Relaxed surfaces of ZrSn3O8 (P-421m)

Miller indices refer to the conventional cell with roughly a = 4.8 Å, c = 25.7 Å. A slab's termination, or an adsorbate's site, needn't be the most stable one. Unless it was free, the lattice is the bulk crystal's, which may come from another functional.

A (110) slab (128 O, 48 Sn and 16 Zr atoms), relaxed in r2SCAN:
192
Lattice="6.7721 0 0 0 25.7341 0 0 0 27.8109" pbc="T T F"
O 1.693 0.83 7.303
O 1.693 4.14 7.411
O 1.693 10.478 7.449
O 1.693 13.662 7.448
O 1.693 16.845 7.446
O 1.693 20.011 7.414
O 1.693 23.233 7.38
O 1.693 7.292 7.457
Zr 1.693 2.484 8.414
Zr 1.693 24.91 8.376
Sn 1.693 5.71 8.641
Sn 1.693 8.888 8.621
Sn 1.693 12.071 8.618
Sn 1.693 15.256 8.618
Sn 1.693 18.44 8.613
Sn 1.693 21.612 8.563
O 3.827 2.496 8.675
O 6.331 2.496 8.675
O 3.823 5.683 8.712
O 6.335 5.683 8.712
O 3.824 8.876 8.72
O 6.334 8.876 8.72
O 3.824 12.067 8.723
O 6.334 12.067 8.723
O 3.824 15.257 8.724
O 6.334 15.257 8.724
O 3.823 18.444 8.721
O 6.335 18.444 8.721
O 3.821 21.628 8.675
O 6.337 21.628 8.675
O 3.813 24.929 8.679
O 6.345 24.929 8.679
Zr 5.079 0.82 9.019
Sn 5.079 4.079 9.015
Sn 5.079 7.277 9.001
Sn 5.079 10.471 9.007
Sn 5.079 13.663 9.009
Sn 5.079 16.854 9.009
Sn 5.079 20.048 8.991
Zr 5.079 23.298 8.995
O 1.693 0.81 9.966
O 1.693 4.111 10.038
O 1.693 23.209 9.997
O 1.693 7.296 10.083
O 1.693 10.475 10.074
O 1.693 13.663 10.072
O 1.693 16.852 10.072
O 1.693 20.046 10.06
O 5.079 23.252 10.935
O 5.079 0.824 10.953
O 5.079 4.08 11
O 5.079 7.283 10.994
O 5.079 10.472 11
O 5.079 13.666 11.002
O 5.079 16.858 11.002
O 5.079 20.051 10.99
Zr 1.693 0.825 11.925
Sn 1.693 4.088 12.044
Zr 1.693 23.282 11.981
Sn 1.693 7.278 12.107
Sn 1.693 10.472 12.099
Sn 1.693 13.666 12.098
Sn 1.693 16.86 12.097
Sn 1.693 20.053 12.087
O 0.366 24.919 12.145
O 3.02 24.919 12.145
O 0.374 2.468 12.181
O 3.013 2.468 12.181
O 0.362 5.68 12.193
O 3.024 5.68 12.193
O 0.366 8.875 12.209
O 3.02 8.875 12.209
O 0.366 12.069 12.203
O 3.02 12.069 12.203
O 0.367 15.263 12.204
O 3.02 15.263 12.204
O 0.366 18.458 12.2
O 3.02 18.458 12.2
O 0.353 21.656 12.185
O 3.033 21.656 12.185
Sn 5.079 5.68 12.334
Sn 5.079 8.876 12.344
Sn 5.079 12.07 12.346
Sn 5.079 15.264 12.347
Sn 5.079 18.459 12.344
Sn 5.079 21.643 12.341
Zr 5.079 2.455 12.438
Zr 5.079 24.909 12.436
O 5.079 0.798 13.631
O 5.079 7.274 13.613
O 5.079 10.472 13.617
O 5.079 13.666 13.619
O 5.079 16.863 13.619
O 5.079 20.056 13.629
O 5.079 23.254 13.6
O 5.079 4.098 13.655
O 1.693 0.798 14.18
O 1.693 4.098 14.156
O 1.693 7.274 14.198
O 1.693 10.472 14.193
O 1.693 13.666 14.192
O 1.693 16.863 14.191
O 1.693 20.056 14.182
O 1.693 23.254 14.211
Zr 1.693 2.455 15.373
Zr 1.693 24.909 15.375
Sn 1.693 5.68 15.477
Sn 1.693 8.876 15.467
Sn 1.693 12.07 15.465
Sn 1.693 15.264 15.464
Sn 1.693 18.459 15.467
Sn 1.693 21.643 15.47
O 3.76 2.468 15.63
O 6.399 2.468 15.63
O 3.748 5.68 15.618
O 6.41 5.68 15.618
O 3.753 8.875 15.602
O 6.406 8.875 15.602
O 3.753 12.069 15.608
O 6.406 12.069 15.608
O 3.753 15.263 15.607
O 6.406 15.263 15.607
O 3.752 18.458 15.611
O 6.406 18.458 15.611
O 3.739 21.656 15.626
O 6.419 21.656 15.626
Sn 5.079 7.278 15.704
Sn 5.079 10.472 15.711
Sn 5.079 13.666 15.713
Sn 5.079 16.86 15.714
Sn 5.079 20.053 15.724
O 3.752 24.919 15.666
O 6.406 24.919 15.666
Sn 5.079 4.088 15.767
Zr 5.079 23.282 15.83
Zr 5.079 0.825 15.886
O 1.693 4.08 16.811
O 1.693 7.283 16.817
O 1.693 10.472 16.811
O 1.693 13.666 16.809
O 1.693 16.858 16.809
O 1.693 20.051 16.821
O 1.693 0.824 16.858
O 1.693 23.252 16.876
O 5.079 7.296 17.728
O 5.079 10.475 17.737
O 5.079 13.663 17.739
O 5.079 16.852 17.739
O 5.079 0.81 17.845
O 5.079 4.111 17.773
O 5.079 20.046 17.751
O 5.079 23.209 17.814
Zr 1.693 0.82 18.792
Sn 1.693 4.079 18.796
Sn 1.693 7.277 18.81
Sn 1.693 10.471 18.804
Sn 1.693 13.663 18.802
Sn 1.693 16.854 18.802
Sn 1.693 20.048 18.82
Zr 1.693 23.298 18.816
O 0.441 2.496 19.136
O 2.945 2.496 19.136
O 0.437 5.683 19.099
O 2.949 5.683 19.099
O 0.438 8.876 19.091
O 2.948 8.876 19.091
O 0.438 12.067 19.088
O 2.948 12.067 19.088
O 0.438 15.257 19.087
O 2.948 15.257 19.087
O 0.437 18.444 19.09
O 2.949 18.444 19.09
O 0.435 21.628 19.136
O 2.951 21.628 19.136
O 0.427 24.929 19.132
O 2.959 24.929 19.132
Sn 5.079 5.71 19.17
Sn 5.079 8.888 19.19
Sn 5.079 12.071 19.193
Sn 5.079 15.256 19.193
Sn 5.079 18.44 19.198
Sn 5.079 21.612 19.248
Zr 5.079 2.484 19.397
Zr 5.079 24.91 19.435
O 5.079 4.14 20.4
O 5.079 7.292 20.354
O 5.079 10.478 20.362
O 5.079 13.662 20.363
O 5.079 16.845 20.365
O 5.079 20.011 20.397
O 5.079 23.233 20.431
O 5.079 0.83 20.508

A (100) slab (96 O, 36 Sn and 12 Zr atoms), relaxed in r2SCAN:
144
Lattice="4.7886 0 0 0 25.7341 0 0 0 28.8473" pbc="T T F"
O 3.152 2.511 7.397
O 3.067 5.713 7.39
O 3.084 8.884 7.429
O 3.086 12.066 7.431
O 3.086 15.249 7.428
O 3.06 18.436 7.417
O 3.046 21.612 7.4
O 3.226 24.921 7.371
Zr 2.616 0.835 8.298
Zr 2.579 23.287 8.327
Sn 2.507 4.111 8.427
Sn 2.481 7.291 8.467
Sn 2.485 10.474 8.471
Sn 2.484 13.658 8.47
Sn 2.48 16.842 8.464
Sn 2.452 20.024 8.463
O 1.387 2.53 9.219
O 1.374 24.944 9.161
O 1.376 5.694 9.317
O 1.37 8.881 9.33
O 1.368 12.066 9.328
O 1.365 15.252 9.324
O 1.357 18.427 9.323
O 1.346 21.618 9.26
O 3.865 0.836 9.847
O 3.857 23.252 9.849
O 3.85 4.107 9.938
O 3.831 20.035 9.95
O 3.847 7.283 9.969
O 3.843 10.471 9.978
O 3.841 13.661 9.976
O 3.837 16.851 9.973
Zr 0.119 24.916 10.741
Zr 0.094 2.47 10.79
Sn 0.042 21.638 10.802
Sn 0.037 5.687 10.858
Sn 0.029 8.874 10.87
Sn 0.027 12.067 10.869
Sn 0.026 15.26 10.866
Sn 0.023 18.451 10.862
O 0.988 0.808 11.698
O 0.974 23.27 11.69
O 0.999 4.082 11.762
O 0.975 7.277 11.778
O 0.968 10.47 11.78
O 0.966 13.664 11.778
O 0.965 16.858 11.776
O 0.981 20.056 11.752
O 3.367 24.926 12.236
O 3.371 2.476 12.287
O 3.377 5.673 12.326
O 3.361 8.866 12.33
O 3.357 12.066 12.325
O 3.357 15.264 12.324
O 3.362 18.46 12.321
O 3.385 21.66 12.27
Zr 2.484 0.82 13.194
Sn 2.445 4.07 13.239
Sn 2.428 7.265 13.246
Sn 2.424 10.466 13.24
Sn 2.424 13.665 13.238
Sn 2.423 16.865 13.236
Sn 2.43 20.069 13.22
Zr 2.461 23.305 13.198
O 1.509 2.455 14.149
O 1.492 18.47 14.144
O 1.492 21.672 14.136
O 1.516 24.932 14.139
O 1.493 5.66 14.163
O 1.492 8.866 14.158
O 1.492 12.067 14.156
O 1.492 15.266 14.154
O 3.91 0.802 14.708
O 3.887 4.062 14.712
O 3.887 7.264 14.703
O 3.886 10.468 14.693
O 3.886 13.668 14.691
O 3.886 16.868 14.689
O 3.887 20.074 14.684
O 3.903 23.279 14.698
Zr 0.067 2.429 15.65
Sn 0.036 5.665 15.628
Sn 0.028 8.869 15.611
Sn 0.03 12.069 15.609
Sn 0.03 15.268 15.607
Sn 0.033 18.47 15.602
Sn 0.051 21.665 15.609
Zr 0.09 24.914 15.654
O 0.968 7.274 16.526
O 0.962 10.47 16.524
O 0.963 13.669 16.522
O 0.967 16.868 16.518
O 0.983 20.062 16.521
O 0.972 0.808 16.611
O 0.991 4.075 16.577
O 0.976 23.258 16.56
O 3.375 5.678 17.095
O 3.36 8.877 17.071
O 3.361 12.07 17.069
O 3.362 15.264 17.067
O 3.37 18.458 17.069
O 3.393 21.652 17.085
O 3.382 24.926 17.149
O 3.369 2.464 17.157
Sn 2.436 4.096 18.045
Sn 2.417 7.283 17.986
Sn 2.42 10.475 17.982
Sn 2.422 13.667 17.979
Sn 2.423 16.86 17.977
Sn 2.431 20.047 17.989
Zr 2.514 0.818 18.107
Zr 2.488 23.264 18.057
O 1.436 5.699 18.897
O 1.442 8.883 18.874
O 1.447 12.073 18.871
O 1.449 15.264 18.869
O 1.453 18.451 18.878
O 1.455 21.628 18.91
O 1.463 2.482 18.998
O 1.471 24.898 19
O 3.751 7.307 19.525
O 3.76 10.483 19.523
O 3.763 13.668 19.519
O 3.764 16.853 19.518
O 3.77 20.04 19.53
O 3.741 4.116 19.588
O 3.781 23.204 19.628
O 3.768 0.79 19.686
Sn 0.058 5.711 20.384
Sn 0.086 8.893 20.383
Sn 0.089 12.076 20.378
Sn 0.091 15.26 20.376
Sn 0.087 18.443 20.38
Sn 0.113 21.624 20.42
Zr 0.184 2.447 20.52
Zr 0.222 24.9 20.549
O 0.652 4.122 21.447
O 0.665 7.298 21.43
O 0.691 10.486 21.419
O 0.692 13.668 21.416
O 0.69 16.851 21.418
O 0.758 23.223 21.45
O 0.831 0.814 21.477
O 0.673 20.021 21.458

A (101) slab (96 O, 36 Sn and 12 Zr atoms), relaxed in r2SCAN:
144
Lattice="4.7886 0 0 0 26.1759 0 0 0 31.2284" pbc="T T F"
O 2.968 5.006 7.426
O 3.097 8.154 8.01
O 1.333 1.787 8.372
Sn 2.301 3.427 8.389
O 3.076 11.233 8.592
Sn 2.491 6.444 8.783
O 4.186 25.764 8.776
O 3.088 14.321 9.185
Sn 2.472 9.503 9.348
O 1.293 4.835 9.388
O 3.84 3.006 9.566
O 3.049 17.404 9.738
O 1.344 22.677 9.788
Zr 0.109 24.185 9.778
Zr 0.031 1.113 9.86
O 1.343 7.798 9.881
Sn 2.473 12.587 9.92
O 3.815 6.059 10.251
O 3.199 20.441 10.361
O 1.348 10.877 10.466
Sn 2.473 15.673 10.51
O 1.083 25.639 10.711
O 3.824 9.179 10.82
Sn 0.02 4.3 10.886
O 1.348 13.971 11.047
Sn 2.478 18.746 11.089
O 3.496 23.785 11.077
O 1.046 2.568 11.254
Sn 0.011 7.447 11.413
O 3.825 12.296 11.402
Zr 2.391 21.919 11.352
O 3.407 0.854 11.493
O 1.353 17.06 11.645
O 0.948 5.722 12.033
Sn 0.015 10.574 11.989
O 3.827 15.423 12.002
O 1.339 20.177 12.109
O 3.348 4.018 12.239
Zr 2.452 25.239 12.255
O 0.958 8.84 12.584
Sn 0.012 13.7 12.57
O 3.823 18.514 12.568
Sn 2.442 2.225 12.744
O 1.414 23.49 12.686
O 3.34 7.145 12.834
O 3.823 21.717 13.024
O 0.958 11.966 13.168
Sn 0.028 16.83 13.185
O 1.513 0.509 13.415
O 3.347 10.29 13.412
Sn 2.4 5.392 13.456
Sn 0.006 19.991 13.646
O 3.882 24.975 13.691
O 0.961 15.088 13.76
O 1.461 3.63 13.975
Sn 2.415 8.547 14.017
O 3.348 13.424 13.999
O 3.876 1.962 14.227
Zr 0.026 23.16 14.194
O 0.981 18.262 14.321
O 1.478 6.813 14.626
Sn 2.413 11.689 14.602
O 3.364 16.569 14.62
O 0.979 21.391 14.837
Zr 0.064 0.187 14.928
O 3.867 5.118 14.858
O 3.383 19.706 15.132
O 1.48 9.949 15.204
Sn 2.415 14.833 15.188
Sn 0.018 3.358 15.436
O 3.877 8.271 15.436
O 1.002 24.59 15.466
O 1.483 13.087 15.793
Sn 2.413 18 15.792
O 3.396 22.943 15.763
Sn 0.021 6.525 16.04
O 3.875 11.409 16.024
O 0.989 1.652 16.096
Zr 2.459 21.171 16.3
O 1.473 16.239 16.37
O 3.373 26.143 16.392
O 0.97 4.788 16.609
Sn 0.019 9.669 16.626
O 3.873 14.545 16.603
O 3.375 3.096 16.907
O 1.482 19.396 17.002
Zr 2.42 24.374 17.035
O 0.953 7.934 17.229
Sn 0.021 12.811 17.211
O 3.856 17.728 17.253
O 3.356 6.27 17.468
O 1.488 22.559 17.538
Sn 2.401 1.367 17.582
O 0.952 11.068 17.817
Sn 0.006 15.966 17.773
O 3.907 20.849 17.813
Sn 2.422 4.528 18.044
O 3.352 9.391 18.06
O 1.429 25.817 18.204
O 0.946 14.213 18.395
Sn 0.048 19.133 18.484
O 3.809 24.044 18.543
O 3.352 12.518 18.645
O 1.429 2.844 18.661
Sn 2.407 7.658 18.658
O 0.954 17.34 18.99
Zr 0.058 22.294 18.973
O 3.733 1.181 19.119
O 1.432 5.934 19.226
Sn 2.409 10.784 19.239
O 3.343 15.636 19.195
O 3.748 4.298 19.584
O 1.013 20.504 19.735
O 1.43 9.061 19.827
Sn 2.405 13.911 19.816
Zr 4.786 25.615 19.876
O 3.44 18.79 19.974
Sn 0.083 2.612 20.139
O 3.742 7.386 20.181
O 1.102 23.748 20.151
Sn 2.414 17.057 20.342
O 1.43 12.178 20.408
O 3.477 21.894 20.518
Sn 0.079 5.685 20.719
O 3.742 10.481 20.763
O 0.805 0.917 20.867
O 1.421 15.298 20.977
Sn 0.079 8.771 21.308
O 3.737 13.56 21.348
Zr 2.425 20.244 21.368
O 3.738 24.857 21.441
O 0.655 3.954 21.491
Zr 2.503 23.349 21.451
O 1.446 18.352 21.663
O 3.688 16.523 21.84
Sn 0.078 11.855 21.881
O 0.694 7.037 22.044
Sn 0.097 14.913 22.445
O 1.792 21.77 22.453
O 0.682 10.125 22.637
Sn 4.696 17.93 22.839
O 3.728 19.571 22.857
O 0.703 13.204 23.219
O 0.573 16.351 23.802

A (111) slab (128 O, 48 Sn and 16 Zr atoms), relaxed in r2SCAN with the first 99 atoms held:
192
Lattice="6.7721 0 0 3.386 25.956 0 0 0 30.1909" pbc="T T F"
O 1.693 2.692 11.695
Sn 8.465 18.763 11.732
O 5.079 9.111 11.788
O 3.019 20.345 11.94
Sn 5.079 20.343 11.94
O 7.139 20.345 11.94
O 1.693 5.853 12.122
O 5.079 12.272 12.204
Zr 8.465 21.97 12.154
Zr 5.079 23.589 12.367
O 7.155 23.602 12.369
O 9.775 23.602 12.369
O 1.693 9.012 12.539
O 5.079 15.433 12.62
Zr 8.465 25.231 12.583
Zr 1.693 0.894 12.796
O 3.774 0.92 12.8
O 6.384 0.92 12.8
Sn 5.079 2.521 13.01
O 1.693 12.173 12.955
O 5.079 18.593 13.041
Sn 1.693 4.101 13.218
O 3.76 4.099 13.218
O 6.398 4.099 13.218
Sn 5.079 5.679 13.426
O 8.465 15.334 13.371
O 5.079 21.774 13.444
Sn 1.693 7.261 13.634
O 3.765 7.26 13.634
O 6.393 7.26 13.634
Sn 5.079 8.84 13.842
O 8.465 18.496 13.782
O 5.079 25.047 13.88
Sn 1.693 10.421 14.05
O 3.765 10.421 14.05
O 6.393 10.421 14.05
O 8.465 21.672 14.214
O 1.693 2.346 14.325
Sn 5.079 12.001 14.258
O 3.765 13.581 14.466
O 6.393 13.581 14.466
Sn 8.465 13.582 14.466
O 8.465 24.947 14.64
O 1.693 5.509 14.73
Sn 5.079 15.161 14.674
O 3.764 16.741 14.881
O 6.394 16.741 14.881
Sn 8.465 16.743 14.882
O 5.079 2.25 15.052
O 1.693 8.669 15.145
Sn 5.079 18.322 15.089
O 3.753 19.903 15.297
O 6.405 19.903 15.297
Sn 8.465 19.901 15.297
O 5.079 5.411 15.479
Zr 5.079 21.528 15.511
O 1.693 11.83 15.561
Zr 8.465 23.147 15.724
O 3.769 23.16 15.726
O 6.389 23.16 15.726
O 5.079 8.571 15.896
Zr 5.079 24.79 15.94
O 8.465 14.991 15.977
O 0.388 0.478 16.157
O 2.998 0.478 16.157
Zr 5.079 0.453 16.153
O 5.079 11.731 16.312
Sn 1.693 2.079 16.367
O 8.465 18.151 16.398
O 3.012 3.657 16.575
Sn 5.079 3.659 16.575
O 7.146 3.657 16.575
O 5.079 14.892 16.728
Sn 1.693 5.238 16.783
O 8.465 21.332 16.802
O 3.007 6.818 16.991
Sn 5.079 6.819 16.991
O 7.151 6.818 16.991
O 5.079 18.054 17.139
Sn 1.693 8.399 17.199
O 8.465 24.605 17.237
O 3.007 9.979 17.407
Sn 5.079 9.979 17.407
O 7.151 9.979 17.407
Sn 1.693 11.559 17.615
O 5.079 21.231 17.571
O 5.079 1.904 17.682
O 3.007 13.14 17.823
Sn 5.079 13.14 17.823
O 7.151 13.14 17.823
Sn 8.465 14.72 18.031
O 5.079 24.505 17.997
O 5.079 5.068 18.087
O 3.008 16.299 18.239
Sn 5.079 16.301 18.239
O 7.15 16.299 18.239
O 1.693 1.809 18.409
Sn 8.465 17.88 18.446
O 5.079 8.228 18.502
O 8.465 22.506 7.566
O 8.465 25.89 7.848
O 5.079 3.16 8.374
Sn 5.079 19.135 8.358
O 3.762 20.862 8.432
O 6.396 20.862 8.432
Zr 8.465 24.134 8.742
O 5.079 6.294 8.786
Sn 8.465 20.923 8.784
Zr 5.079 22.376 8.847
O 3.825 24.092 8.805
O 6.333 24.092 8.805
Zr 5.079 1.394 9.204
O 5.079 9.463 9.185
O 0.451 1.407 9.25
O 2.935 1.407 9.25
Zr 5.079 25.641 9.281
O 5.079 12.616 9.59
Sn 1.693 2.941 9.719
O 2.949 4.567 9.693
O 7.209 4.567 9.693
O 8.465 19.177 9.691
Sn 5.079 4.567 9.776
O 5.079 15.807 10.013
Sn 1.693 6.107 10.144
O 2.947 7.725 10.115
O 7.211 7.725 10.115
Sn 5.079 7.729 10.15
O 8.465 22.382 10.178
O 5.079 18.95 10.431
O 2.947 10.885 10.531
O 7.211 10.885 10.531
O 8.465 25.492 10.507
Sn 1.693 9.272 10.562
Sn 5.079 10.885 10.566
O 5.079 22.132 10.803
O 2.949 14.044 10.941
O 7.209 14.044 10.941
O 5.079 2.822 10.982
Sn 1.693 12.436 10.979
Sn 5.079 14.044 10.959
O 5.079 25.398 11.226
O 5.079 5.97 11.388
Sn 8.465 15.599 11.407
Sn 5.079 17.147 11.481
O 2.98 17.158 11.458
O 7.178 17.158 11.458
O 2.981 19.493 18.711
O 7.177 19.493 18.711
O 1.693 4.97 18.823
Sn 5.079 19.455 18.767
Zr 8.465 21.082 18.761
O 5.079 11.376 18.911
O 1.693 8.11 19.248
O 7.21 22.715 19.229
O 9.72 22.715 19.229
Zr 8.465 24.329 19.194
O 5.079 14.524 19.34
Zr 5.079 22.669 19.334
O 3.838 0.014 19.689
O 6.32 0.014 19.689
Sn 5.079 1.619 19.653
O 1.693 11.238 19.662
O 5.079 17.658 19.721
Zr 5.079 25.912 19.747
Sn 1.693 3.183 20.016
O 8.465 14.283 20.011
O 3.823 3.181 20.098
O 6.335 3.181 20.098
Sn 5.079 4.786 20.063
O 5.079 20.89 20.167
Sn 1.693 6.34 20.467
O 3.825 6.339 20.506
O 6.333 6.339 20.506
Sn 5.079 7.954 20.479
O 8.465 17.512 20.484
O 5.079 24.154 20.652
Sn 1.693 9.483 20.892
O 3.824 9.497 20.923
O 6.334 9.497 20.923
Sn 5.079 11.125 20.894
O 1.693 1.462 21.005
Sn 1.693 12.6 21.281
O 3.816 12.641 21.346
O 6.342 12.641 21.346
Sn 5.079 14.333 21.341
O 1.693 4.6 21.417
Sn 8.465 15.784 21.365
O 1.693 7.754 21.858
O 3.631 15.526 21.968
O 6.527 15.526 21.968
O 1.693 10.904 22.289
O 8.465 14.175 22.636
